Relaxed structures: AlAs0.4375Sb0.5625/InAs0.875P0.125 on In0.5Al0.5As(001)

Each layer is strained to the substrate's lattice, and an alloy is one quasirandom cell.

Bulk InAs0.875P0.125, strained in its (001) plane (InAs0.875P0.125), relaxed in r2SCAN+rVV10:
{"group": "C2", "cell": {"a": 11.752, "b": 11.752, "c": 12.526, "beta": 90.0}, "sites": [["As", "4c", 0.124, 0.6253, 0.626], ["As", "4c", 0.1247, 0.874, 0.374], ["As", "4c", 0.1248, 0.3759, 0.8762], ["As", "4c", 0.1253, 0.376, 0.374], ["As", "4c", 0.1254, 0.874, 0.8758], ["As", "4c", 0.126, 0.1253, 0.124], ["As", "4c", 0.126, 0.1247, 0.626], ["In", "2a", 0, 0.505, 0], ["In", "2a", 0, 0.9998, 0], ["In", "2b", 0, 0.5, 0.5], ["In", "2b", 0, 0.9993, 0.5], ["In", "4c", 0.0002, 0.2504, 0.2492], ["In", "4c", 0.0025, 0.7475, 0.2467], ["In", "4c", 0.247, 0.5022, 0.246], ["In", "4c", 0.2473, 0.7476, 0.0032], ["In", "4c", 0.2496, 0.7504, 0.5007], ["In", "4c", 0.2499, 0.4999, 0.7501], ["P", "4c", 0.1239, 0.6247, 0.1239]]}

A superlattice of the two layers (24 Al, 30 As, 24 In, 3 P and 15 Sb atoms), relaxed in r2SCAN:
96
Lattice="8.3099 0 0 0 8.3099 0 0 0 36.7892" pbc="T T T"
Al 8.3 4.154 0.637
Al 0.065 0.008 0.719
Al 4.164 4.126 0.685
Al 4.08 0.027 0.763
As 2.054 0.033 2.186
Sb 2.058 4.136 2.22
Sb 6.248 0.024 2.278
Sb 6.253 4.125 2.277
Al 2.067 6.351 3.631
Al 1.997 1.975 3.725
Al 6.231 6.231 3.83
Al 6.348 2.072 3.918
As 0.086 2.056 5.287
Sb 4.105 2.061 5.315
Sb 0.067 6.243 5.322
Sb 4.077 6.248 5.321
Al 0.111 0.117 6.796
Al 0.125 4.028 6.775
Al 4.032 0.004 6.927
Al 4.016 4.149 6.902
As 2.027 0.035 8.336
Sb 6.267 0.037 8.309
As 2.027 4.117 8.337
Sb 6.265 4.119 8.312
Al 1.975 6.233 9.654
Al 2.059 2.073 9.756
Al 6.366 6.248 9.85
Al 6.233 2.061 9.952
As 4.085 2.047 11.205
As 0.056 2.06 11.217
Sb 4.107 6.25 11.225
As 0.081 6.258 11.225
Al 0.042 4.154 12.537
Al 0.117 0.013 12.631
Al 4.12 4.023 12.645
Al 4.02 0.121 12.738
Sb 6.259 0.046 14.141
Sb 6.272 4.105 14.139
As 2.031 0.06 14.2
Sb 2.041 4.124 14.216
Al 2.077 6.351 15.614
Al 6.217 6.232 15.666
Al 1.952 1.989 15.759
Al 6.376 2.071 15.81
Sb 4.154 2.069 17.211
Sb 0.005 6.24 17.208
Sb 4.135 6.243 17.229
As 0.02 2.065 17.267
In 8.304 0.06 18.94
In 8.291 4.09 18.941
In 4.166 0.012 19.023
In 4.178 4.142 19.023
As 2.056 0.017 20.538
As 2.056 4.136 20.532
P 6.257 4.136 20.494
As 6.26 0.016 20.55
In 6.258 6.175 22.032
In 2.068 2.077 22.126
In 6.242 2.133 22.073
In 2.059 6.231 22.083
As 4.172 6.223 23.611
As 4.17 2.086 23.655
As 8.296 2.086 23.686
As 8.299 6.223 23.655
In 0.001 4.169 25.249
In 4.156 4.167 25.214
In 4.164 8.298 25.203
In 8.303 8.296 25.236
As 2.091 4.17 26.797
As 6.221 4.17 26.798
As 2.091 8.295 26.799
As 6.221 8.294 26.8
In 6.231 2.078 28.344
In 2.08 2.086 28.354
In 2.122 6.223 28.401
In 6.19 6.231 28.39
As 4.162 2.094 29.921
As 8.303 2.095 29.924
P 4.163 6.215 29.92
As 8.303 6.215 29.916
In 4.154 8.268 31.411
In 4.205 4.197 31.475
In 8.255 4.162 31.525
In 0.003 8.304 31.46
As 2.091 4.17 33.009
P 6.214 4.171 33.05
As 2.095 8.294 33.004
As 6.216 8.297 32.997
In 2.087 2.077 34.549
In 6.219 2.093 34.53
In 2.096 6.232 34.593
In 6.216 6.222 34.571
As 4.154 2.059 36.143
As 8.307 2.063 36.119
As -0.001 6.254 36.145
As 4.158 6.248 36.205
